Relaxed structures: R-3m RbLaO2(0001) on Fm-3m HfO2(111)

2 cells of RbLaO2(0001) on 2 of HfO2(111), with [11-20] along [10-1]; the film is strained by −4.3% and −4.3% in the plane and +3.1% along its normal. The learned potential PET-MAD placed the film on the substrate, for up to three pairs of terminations. DFT then relaxed up to 6 Å on each side of the interface, with the rest of the substrate held and the rest of the film rigid, and the same atoms of each slab alone.

The strained slab of R-3m RbLaO2(0001) alone (6 La, 12 O and 6 Rb atoms), relaxed in r2SCAN+rVV10:
24
Lattice="3.5624 0 0 0 6.1702 0 0 0 33.6" pbc="T T F"
Rb 3.553 1.978 7.059
O 1.772 3.1 8.755
O 3.553 0.246 8.981
La 3.553 4.279 9.953
La 1.772 1.188 10.274
O 1.772 5.22 11.317
O 3.554 2.291 11.439
Rb 3.555 0.17 13.454
Rb 1.774 3.255 13.454
O 1.772 1.197 15.536
O 3.553 4.282 15.536
La 3.553 2.226 16.802
La 1.772 5.311 16.802
O 3.554 0.17 18.068
O 1.773 3.255 18.068
Rb 1.774 1.198 20.147
Rb 3.555 4.283 20.147
O 3.552 2.177 22.125
O 1.771 5.387 22.227
La 1.771 3.267 23.329
La 3.551 0.174 23.608
O 3.555 4.22 24.586
O 1.771 1.326 24.78
Rb 3.554 2.454 26.583
